Relaxed structures: I4/mcm Mo2B(001) on Pm-3m NiAl(110)

3 cells of Mo2B(001) on 8 of NiAl(110), with [1-10] along [1-10]; the film is strained by +3.3% and −2.6% in the plane and −0.1% along its normal. The learned potential PET-MAD placed the film on the substrate, for up to three pairs of terminations. DFT then relaxed up to 6 Å on each side of the interface, with the rest of the substrate held and the rest of the film rigid, and the same atoms of each slab alone.

The strained slab of I4/mcm Mo2B(001) alone (30 B and 60 Mo atoms), relaxed in r2SCAN+rVV10:
90
Lattice="0 8.0815 0 -11.429 -4.0408 0 0 0 23.04" pbc="T T F"
Mo -10.807 -3.397 6.508
Mo -8.408 -2.157 6.51
Mo -5.836 -1.877 6.51
Mo -11.057 -0.636 6.508
Mo -3.437 -0.636 6.508
Mo -6.998 0.644 6.508
Mo -4.599 1.884 6.51
Mo -9.645 2.163 6.51
Mo -2.025 2.163 6.51
Mo -7.247 3.405 6.508
Mo -3.188 4.685 6.508
Mo -0.789 5.924 6.51
B -9.027 0.002 7.339
B -1.407 0.002 7.338
B -5.217 4.044 7.338
B -5.218 0.004 7.807
B -9.027 4.044 7.807
B -1.408 4.044 7.807
Mo -9.614 -1.968 8.776
Mo -7.188 -0.637 8.782
Mo -10.866 0.644 8.781
Mo -3.247 0.644 8.781
Mo -8.439 1.975 8.776
Mo -0.82 1.975 8.776
Mo -5.805 2.073 8.776
Mo -10.998 3.403 8.782
Mo -3.378 3.404 8.782
Mo -7.056 4.685 8.781
Mo -4.63 6.016 8.776
Mo -1.995 6.114 8.776
B -5.217 0.004 9.839
B -9.027 4.044 9.839
B -1.407 4.044 9.839
B -9.027 0.004 10.122
B -1.408 0.004 10.122
B -5.217 4.044 10.122
Mo -10.901 -3.38 11.153
Mo -8.422 -2.045 11.157
Mo -5.822 -1.989 11.157
Mo -10.963 -0.653 11.154
Mo -3.344 -0.653 11.153
Mo -7.091 0.66 11.153
Mo -4.612 1.996 11.157
Mo -9.632 2.052 11.157
Mo -2.012 2.052 11.157
Mo -7.153 3.388 11.153
Mo -3.281 4.701 11.153
Mo -0.803 6.037 11.157
B -9.027 0.004 12.334
B -5.217 0.004 12.33
B -1.407 0.004 12.334
B -9.027 4.045 12.33
B -5.217 4.045 12.334
B -1.408 4.045 12.33
Mo -9.622 -2.018 13.536
Mo -7.12 -0.64 13.521
Mo -10.932 0.646 13.522
Mo -3.312 0.646 13.522
Mo -8.433 2.024 13.536
Mo -5.813 2.023 13.536
Mo -0.814 2.024 13.536
Mo -10.93 3.401 13.521
Mo -3.311 3.401 13.521
Mo -7.122 4.687 13.522
Mo -4.624 6.065 13.536
Mo -2.003 6.064 13.536
B -9.026 0.004 14.695
B -5.217 0.002 14.698
B -1.407 0.004 14.695
B -9.027 4.043 14.698
B -5.216 4.045 14.695
B -1.407 4.043 14.698
Mo -10.932 -3.382 15.851
Mo -8.427 -2.016 15.874
Mo -5.817 -2.015 15.875
Mo -10.931 -0.656 15.851
Mo -3.312 -0.656 15.851
Mo -7.122 0.659 15.851
Mo -9.627 2.026 15.875
Mo -4.618 2.025 15.874
Mo -2.007 2.026 15.875
Mo -7.121 3.385 15.851
Mo -3.313 4.7 15.851
Mo -0.808 6.066 15.874
B -9.027 0.003 16.538
B -5.217 0.002 16.54
B -1.408 0.003 16.538
B -9.027 4.043 16.54
B -5.218 4.044 16.538
B -1.407 4.043 16.54

The interface (48 Al, 30 B, 60 Mo and 48 Ni atoms), relaxed in r2SCAN+rVV10:
186
Lattice="0 8.0815 0 -11.429 -4.0408 0 0 0 35.84" pbc="T T F"
Al -10.001 0.004 6.642
Al -7.144 0.004 6.642
Al -4.286 0.004 6.642
Al -1.429 0.003 6.642
Al -10.001 4.044 6.642
Al -7.144 4.044 6.642
Al -4.286 4.044 6.642
Al -1.429 4.044 6.642
Ni -8.572 -2.018 6.78
Ni -5.715 -2.018 6.78
Ni -8.572 2.023 6.78
Ni -5.715 2.023 6.78
Ni -2.857 2.023 6.78
Ni 0 2.023 6.78
Ni -2.857 6.063 6.78
Ni 0 6.063 6.78
Al -10.001 -2.02 8.702
Al -7.144 -2.02 8.702
Al -10.001 2.02 8.702
Al -7.144 2.02 8.702
Al -4.287 2.02 8.702
Al -1.429 2.02 8.702
Al -4.287 6.061 8.702
Al -1.429 6.061 8.702
Ni -8.573 0 8.757
Ni -5.715 0 8.757
Ni -2.858 0 8.757
Ni -0.001 0 8.757
Ni -8.573 4.04 8.757
Ni -5.715 4.04 8.757
Ni -2.858 4.04 8.757
Ni -0.001 4.04 8.757
Ni -8.572 -2.021 10.725
Ni -5.714 -2.021 10.725
Al -10.001 0 10.734
Al -7.144 0 10.734
Al -4.286 0 10.734
Al -1.429 0 10.734
Ni -8.572 2.02 10.725
Ni -5.714 2.02 10.725
Ni -2.857 2.02 10.725
Ni 0 2.02 10.725
Al -10.001 4.041 10.734
Al -7.144 4.041 10.734
Al -4.286 4.041 10.734
Al -1.429 4.041 10.734
Ni -2.857 6.061 10.725
Ni 0 6.061 10.725
Al -7.139 -2.025 12.741
Ni -5.715 0.007 12.742
Ni -2.851 0.011 12.731
Al -7.149 2.02 12.735
Ni -11.427 4.027 12.749
Ni -8.589 4.033 12.742
Ni -5.682 4.028 12.749
Al -10.008 -2.025 12.755
Ni -8.589 -0.014 12.751
Al -10.021 2.017 12.754
Al -4.258 2.023 12.754
Al -1.419 2.031 12.764
Ni -2.846 4.05 12.788
Ni -0.009 4.039 12.766
Al -4.287 6.064 12.753
Al -1.432 6.056 12.767
Al -7.195 0.012 14.73
Al -1.408 0.011 14.727
Ni -8.613 2.042 14.741
Ni -5.691 2.025 14.729
Al -7.087 4.049 14.698
Ni -11.41 -2.012 14.812
Ni -8.564 -2.029 14.773
Ni -5.725 -2.004 14.787
Al -9.995 0.012 14.769
Al -4.303 0.004 14.754
Ni -2.807 2.02 14.821
Al -4.248 4.047 14.813
Al -9.996 4.054 14.795
Al -1.437 4.051 14.834
Ni -2.881 6.111 14.78
Ni -0.019 6.085 14.838
Al -7.161 2.008 16.631
Ni -2.775 0.022 16.677
Ni -5.863 0.07 16.707
Ni -8.282 4.135 16.712
Al -9.951 -2.19 16.808
Al -7.156 -1.875 16.808
Ni -0.162 -0.002 16.8
Ni -11.268 0.206 16.774
Al -4.286 1.86 16.759
Al -9.97 2.27 16.828
Ni -5.653 4.019 16.808
Al -1.616 5.873 16.833
Al -4.381 6.134 16.832
Ni -8.696 0.068 16.898
Al -1.29 2.163 16.869
Ni -3.046 3.842 17.012
B -6.917 3.317 18.306
B -2.919 -0.888 18.383
B -10.61 -0.781 18.357
Mo -4.958 -0.2 19.044
Mo -8.609 -1.472 19.128
Mo -7.393 1.191 19.118
Mo -2.484 1.266 19.089
Mo -4.847 2.729 19.145
Mo -9.004 3.779 19.074
Mo -1.198 3.895 19.116
Mo -0.844 6.794 19.121
Mo -11.27 -2.791 19.187
Mo -9.974 1.173 19.213
Mo -3.562 5.219 19.186
Mo -6.224 5.292 19.151
B -6.912 3.259 20.099
B -10.63 -0.81 20.195
B -2.954 -0.812 20.156
B -6.781 -0.798 20.427
B -2.988 3.216 20.461
B -10.61 3.225 20.584
Mo -9.995 -2.77 21.482
Mo -4.851 -1.451 21.477
Mo -8.736 -0.154 21.485
Mo -1.142 -0.146 21.505
Mo -11.242 1.155 21.506
Mo -3.604 1.162 21.46
Mo -6.185 1.263 21.453
Mo -8.658 2.58 21.507
Mo -1.057 2.581 21.495
Mo -4.953 3.884 21.476
Mo -7.417 5.204 21.483
Mo -2.377 5.3 21.493
B -6.792 -0.802 22.551
B -10.613 3.242 22.554
B -3.008 3.237 22.553
B -10.609 -0.808 22.779
B -3 -0.803 22.801
B -6.799 3.232 22.799
Mo -11.227 -2.823 23.86
Mo -8.706 -1.455 23.858
Mo -4.901 -0.151 23.858
Mo -10.006 1.214 23.862
Mo -7.417 1.218 23.86
Mo -2.386 1.214 23.862
Mo -4.896 2.586 23.858
Mo -8.711 3.89 23.858
Mo -1.091 3.89 23.858
Mo -6.196 5.255 23.862
Mo -3.607 5.259 23.86
Mo -1.087 6.626 23.858
B -10.615 -0.804 24.986
B -2.995 -0.805 24.986
B -6.805 3.236 24.986
B -6.805 -0.804 25.088
B -10.614 3.237 25.088
B -2.995 3.237 25.088
Mo -4.885 -1.447 26.237
Mo -8.724 -0.164 26.236
Mo -1.105 -0.164 26.236
Mo -8.695 2.594 26.237
Mo -1.075 2.594 26.237
Mo -4.914 3.877 26.236
Mo -10.019 -2.805 26.255
Mo -11.212 1.195 26.256
Mo -6.209 1.236 26.255
Mo -3.593 1.195 26.256
Mo -7.402 5.235 26.256
Mo -2.399 5.277 26.255
B -6.805 -0.805 27.374
B -10.614 3.236 27.374
B -2.995 3.236 27.374
B -10.615 -0.806 27.48
B -2.995 -0.806 27.48
B -6.805 3.235 27.48
Mo -11.204 -2.8 28.546
Mo -10.029 1.191 28.549
Mo -7.394 1.241 28.546
Mo -2.41 1.191 28.549
Mo -6.219 5.232 28.549
Mo -3.585 5.282 28.546
Mo -8.664 -1.429 28.556
Mo -4.947 -0.182 28.556
Mo -4.854 2.612 28.556
Mo -8.757 3.858 28.556
Mo -1.137 3.858 28.556
Mo -1.045 6.653 28.556
B -10.617 -0.807 29.267
B -2.998 -0.807 29.267
B -6.807 3.234 29.267

The strained slab of I4/mcm Mo2B(001) alone (30 B and 60 Mo atoms), relaxed in r2SCAN+rVV10:
90
Lattice="0 8.0815 0 -11.429 -4.0408 0 0 0 24" pbc="T T F"
B -10.605 -0.797 6.574
B -2.986 -0.797 6.574
B -6.796 3.244 6.574
Mo -11.22 -2.818 7.312
Mo -8.629 -1.426 7.299
Mo -4.962 -0.168 7.299
Mo -9.991 1.224 7.312
Mo -7.41 1.223 7.312
Mo -2.372 1.225 7.312
Mo -4.82 2.615 7.299
Mo -8.772 3.873 7.299
Mo -1.152 3.873 7.299
Mo -6.181 5.265 7.312
Mo -3.601 5.263 7.312
Mo -1.01 6.656 7.299
B -10.606 -0.797 8.389
B -2.986 -0.797 8.389
B -6.796 3.244 8.389
B -6.796 -0.796 8.559
B -10.606 3.244 8.559
B -2.986 3.244 8.559
Mo -10.014 -2.79 9.613
Mo -4.868 -1.439 9.632
Mo -8.724 -0.154 9.632
Mo -1.105 -0.154 9.632
Mo -11.197 1.197 9.613
Mo -3.577 1.197 9.613
Mo -6.205 1.251 9.613
Mo -8.678 2.602 9.632
Mo -1.058 2.602 9.632
Mo -4.914 3.887 9.632
Mo -7.387 5.238 9.613
Mo -2.395 5.292 9.613
B -6.795 -0.796 10.748
B -10.605 3.245 10.748
B -2.986 3.244 10.748
B -10.605 -0.797 10.918
B -2.986 -0.797 10.917
B -6.796 3.244 10.917
Mo -11.218 -2.815 12
Mo -8.697 -1.448 11.998
Mo -4.892 -0.144 11.998
Mo -9.997 1.222 12.002
Mo -7.408 1.225 12
Mo -2.378 1.222 12.002
Mo -4.888 2.593 11.998
Mo -8.702 3.897 11.998
Mo -1.083 3.897 11.998
Mo -6.187 5.262 12.002
Mo -3.598 5.266 12
Mo -1.078 6.634 11.998
B -10.606 -0.797 13.126
B -2.987 -0.797 13.126
B -6.796 3.244 13.126
B -6.796 -0.797 13.228
B -10.606 3.244 13.228
B -2.986 3.244 13.228
Mo -10.01 -2.798 14.395
Mo -4.876 -1.44 14.377
Mo -8.715 -0.157 14.376
Mo -1.096 -0.157 14.376
Mo -11.203 1.202 14.396
Mo -6.2 1.243 14.395
Mo -3.584 1.202 14.396
Mo -8.686 2.601 14.377
Mo -1.067 2.601 14.377
Mo -4.905 3.884 14.376
Mo -7.394 5.243 14.396
Mo -2.39 5.284 14.395
B -6.796 -0.797 15.514
B -10.606 3.243 15.514
B -2.986 3.243 15.514
B -10.606 -0.799 15.62
B -2.987 -0.799 15.62
B -6.796 3.242 15.62
Mo -11.195 -2.792 16.686
Mo -8.655 -1.422 16.696
Mo -4.938 -0.175 16.696
Mo -10.02 1.198 16.689
Mo -7.386 1.248 16.686
Mo -2.401 1.198 16.689
Mo -4.846 2.619 16.696
Mo -8.748 3.866 16.696
Mo -1.129 3.866 16.696
Mo -6.211 5.239 16.689
Mo -3.576 5.289 16.686
Mo -1.036 6.66 16.696
B -10.608 -0.799 17.407
B -2.989 -0.799 17.407
B -6.798 3.241 17.407

The interface (48 Al, 30 B, 60 Mo and 48 Ni atoms), relaxed in r2SCAN+rVV10:
186
Lattice="0 8.0815 0 -11.429 -4.0408 0 0 0 35.84" pbc="T T F"
Al -10.001 0.004 6.98
Al -7.144 0.004 6.98
Al -4.286 0.004 6.98
Al -1.429 0.003 6.98
Al -10.001 4.044 6.98
Al -7.144 4.044 6.98
Al -4.286 4.044 6.98
Al -1.429 4.044 6.98
Ni -8.572 -2.018 7.118
Ni -5.715 -2.018 7.118
Ni -8.572 2.023 7.118
Ni -5.715 2.023 7.118
Ni -2.857 2.023 7.118
Ni 0 2.023 7.118
Ni -2.857 6.063 7.118
Ni 0 6.063 7.118
Al -10.001 -2.02 9.04
Al -7.144 -2.02 9.04
Al -10.001 2.02 9.04
Al -7.144 2.02 9.04
Al -4.287 2.02 9.04
Al -1.429 2.02 9.04
Al -4.287 6.061 9.04
Al -1.429 6.061 9.04
Ni -8.573 0 9.095
Ni -5.715 0 9.095
Ni -2.858 0 9.095
Ni -0.001 0 9.095
Ni -8.573 4.04 9.095
Ni -5.715 4.04 9.095
Ni -2.858 4.04 9.095
Ni -0.001 4.04 9.095
Ni -8.572 -2.021 11.063
Ni -5.714 -2.021 11.063
Al -10.001 0 11.072
Al -7.144 0 11.072
Al -4.286 0 11.072
Al -1.429 0 11.072
Ni -8.572 2.02 11.063
Ni -5.714 2.02 11.063
Ni -2.857 2.02 11.063
Ni 0 2.02 11.063
Al -10.001 4.041 11.072
Al -7.144 4.041 11.072
Al -4.286 4.041 11.072
Al -1.429 4.041 11.072
Ni -2.857 6.061 11.063
Ni 0 6.061 11.063
Al -10.008 -2.024 13.094
Al -7.139 -2.023 13.079
Ni -8.591 0.007 13.079
Ni -5.705 -0.003 13.071
Ni -2.851 0.008 13.089
Ni -0.005 0.009 13.09
Al -10.026 2.023 13.095
Al -7.154 2.021 13.074
Al -4.274 2.017 13.089
Al -1.425 2.023 13.109
Ni -8.582 4.039 13.075
Ni -5.696 4.041 13.096
Ni -2.851 4.036 13.091
Ni -0.009 4.038 13.094
Al -4.263 6.061 13.098
Al -1.431 6.055 13.112
Ni -8.563 -2.048 15.093
Ni -5.684 -2.002 15.103
Al -9.988 -0.014 15.093
Al -7.196 -0.008 15.052
Al -4.276 -0.01 15.113
Al -1.43 -0.008 15.079
Ni -8.614 2.031 15.104
Ni -5.724 1.986 15.062
Al -9.997 4.028 15.12
Al -7.1 4.039 15.067
Al -4.305 4.029 15.106
Al -1.435 4.019 15.133
Ni -11.408 -2.05 15.163
Ni -2.861 1.997 15.161
Ni -2.838 6.044 15.194
Ni -0.029 6.04 15.187
Al -7.103 -2.002 17.028
Ni -5.891 -0.015 17.025
Al -7.167 2.017 16.994
Al -9.893 -2.147 17.138
Ni -11.301 -0.095 17.063
Ni -2.764 0.003 17.113
Ni -0.082 -0.029 17.082
Al -4.383 1.915 17.089
Ni -3.003 3.938 17.083
Ni -8.376 3.994 17.075
Ni -8.633 -0.009 17.23
Al -10.024 2.118 17.16
Al -1.405 2.119 17.16
Al -4.291 6.18 17.159
Ni -5.671 4.032 17.285
Al -1.448 5.922 17.28
B -7.222 0.668 18.668
B -11.037 0.854 18.748
B -7.228 4.724 18.687
B -11.075 -3.178 18.79
B -3.433 0.828 18.802
B -3.452 4.861 18.752
Mo -7.884 -1.288 19.548
Mo -10.456 -1.19 19.54
Mo -6.618 2.744 19.537
Mo -4.043 2.832 19.543
Mo -1.522 4.144 19.503
Mo -5.315 0.089 19.578
Mo -9.108 1.429 19.587
Mo -1.537 1.369 19.648
Mo -9.182 4.149 19.55
Mo -5.364 5.492 19.58
Mo -2.819 6.879 19.574
Mo -0.222 6.891 19.566
B -11.028 -3.217 20.724
B -7.219 0.738 20.683
B -11.077 0.824 20.673
B -3.46 0.809 20.732
B -7.269 4.777 20.658
B -3.406 4.845 20.677
Mo -9.135 -2.611 21.91
Mo -6.642 -1.251 21.905
Mo -4.039 -1.246 21.918
Mo -9.162 0.143 21.901
Mo -1.531 0.13 21.937
Mo -5.344 1.43 21.915
Mo -10.444 2.802 21.917
Mo -7.846 2.803 21.9
Mo -2.824 2.813 21.915
Mo -0.23 2.821 21.913
Mo -5.343 4.186 21.899
Mo -1.526 5.466 21.907
B -11.049 -3.256 23.117
B -11.054 0.784 23.145
B -7.25 0.776 23.117
B -3.439 0.784 23.127
B -7.241 4.818 23.138
B -3.435 4.821 23.127
Mo -10.446 -1.241 24.289
Mo -7.857 -1.237 24.287
Mo -5.337 0.13 24.285
Mo -9.151 1.434 24.285
Mo -1.532 1.434 24.285
Mo -6.636 2.8 24.289
Mo -4.048 2.803 24.287
Mo -9.147 4.171 24.285
Mo -1.527 4.171 24.285
Mo -5.341 5.475 24.285
Mo -2.827 6.84 24.289
Mo -0.238 6.844 24.287
B -11.055 -3.261 25.449
B -11.055 0.782 25.429
B -7.246 0.78 25.449
B -3.435 0.782 25.429
B -7.245 4.822 25.429
B -3.436 4.821 25.449
Mo -9.144 -2.638 26.665
Mo -6.661 -1.246 26.677
Mo -4.022 -1.236 26.675
Mo -9.157 0.157 26.665
Mo -1.537 0.157 26.665
Mo -5.334 1.403 26.665
Mo -10.471 2.795 26.677
Mo -7.832 2.805 26.675
Mo -2.851 2.795 26.677
Mo -0.212 2.805 26.675
Mo -5.347 4.197 26.665
Mo -1.525 5.444 26.665
B -11.057 -3.263 27.968
B -11.056 0.784 28.043
B -7.247 0.777 27.968
B -3.437 0.784 28.043
B -7.246 4.825 28.043
B -3.437 4.818 27.968
Mo -10.463 -1.246 28.927
Mo -7.854 -1.229 28.925
Mo -6.654 2.794 28.927
Mo -4.044 2.812 28.925
Mo -2.844 6.835 28.927
Mo -0.235 6.853 28.925
Mo -5.349 0.099 28.95
Mo -9.14 1.464 28.953
Mo -1.521 1.463 28.953
Mo -9.159 4.14 28.95
Mo -1.54 4.14 28.95
Mo -5.33 5.504 28.953

The strained slab of I4/mcm Mo2B(001) alone (30 B and 60 Mo atoms), relaxed in r2SCAN+rVV10:
90
Lattice="0 8.0815 0 -11.429 -4.0408 0 0 0 24" pbc="T T F"
B -11.057 -3.259 6.941
B -11.057 0.782 6.935
B -7.247 0.782 6.941
B -3.437 0.782 6.934
B -7.247 4.822 6.934
B -3.437 4.822 6.941
Mo -10.448 -1.235 7.637
Mo -7.856 -1.242 7.637
Mo -6.639 2.805 7.637
Mo -4.046 2.799 7.637
Mo -2.829 6.846 7.637
Mo -0.236 6.839 7.637
Mo -5.343 0.105 7.656
Mo -9.151 1.458 7.655
Mo -1.532 1.458 7.655
Mo -9.152 4.146 7.656
Mo -1.533 4.146 7.656
Mo -5.342 5.498 7.655
B -11.057 -3.259 8.823
B -11.057 0.782 8.818
B -7.247 0.781 8.823
B -3.437 0.782 8.818
B -7.247 4.822 8.818
B -3.438 4.822 8.823
Mo -9.148 -2.62 9.994
Mo -6.668 -1.245 9.978
Mo -4.016 -1.232 9.978
Mo -9.156 0.143 9.994
Mo -1.537 0.143 9.994
Mo -5.338 1.42 9.994
Mo -10.478 2.796 9.978
Mo -7.826 2.809 9.978
Mo -2.858 2.795 9.978
Mo -0.207 2.809 9.978
Mo -5.346 4.184 9.994
Mo -1.529 5.461 9.994
B -11.056 -3.26 11.208
B -11.056 0.782 11.228
B -7.247 0.781 11.208
B -3.437 0.782 11.228
B -7.247 4.823 11.228
B -3.437 4.822 11.208
Mo -10.448 -1.241 12.365
Mo -7.859 -1.237 12.363
Mo -5.339 0.13 12.361
Mo -9.153 1.435 12.361
Mo -1.534 1.435 12.361
Mo -6.638 2.8 12.365
Mo -4.05 2.804 12.363
Mo -9.149 4.171 12.361
Mo -1.529 4.171 12.361
Mo -5.343 5.475 12.361
Mo -2.829 6.841 12.365
Mo -0.24 6.845 12.363
B -11.057 -3.26 13.525
B -11.057 0.782 13.505
B -7.248 0.781 13.525
B -3.438 0.782 13.505
B -7.247 4.823 13.505
B -3.438 4.821 13.525
Mo -9.146 -2.637 14.741
Mo -9.159 0.157 14.741
Mo -1.539 0.157 14.741
Mo -5.336 1.403 14.741
Mo -5.349 4.198 14.741
Mo -1.527 5.444 14.741
Mo -6.663 -1.246 14.752
Mo -4.024 -1.236 14.751
Mo -10.473 2.795 14.752
Mo -7.834 2.805 14.751
Mo -2.853 2.795 14.752
Mo -0.214 2.805 14.751
B -11.059 -3.263 16.043
B -7.249 0.778 16.043
B -3.439 4.819 16.043
B -11.058 0.784 16.118
B -3.439 0.784 16.118
B -7.248 4.825 16.118
Mo -10.465 -1.246 17.003
Mo -7.856 -1.229 17.001
Mo -5.351 0.099 17.026
Mo -9.142 1.464 17.028
Mo -1.523 1.464 17.028
Mo -6.656 2.795 17.003
Mo -4.046 2.812 17.001
Mo -9.161 4.14 17.026
Mo -1.542 4.14 17.026
Mo -5.332 5.505 17.028
Mo -2.846 6.835 17.003
Mo -0.237 6.853 17.001
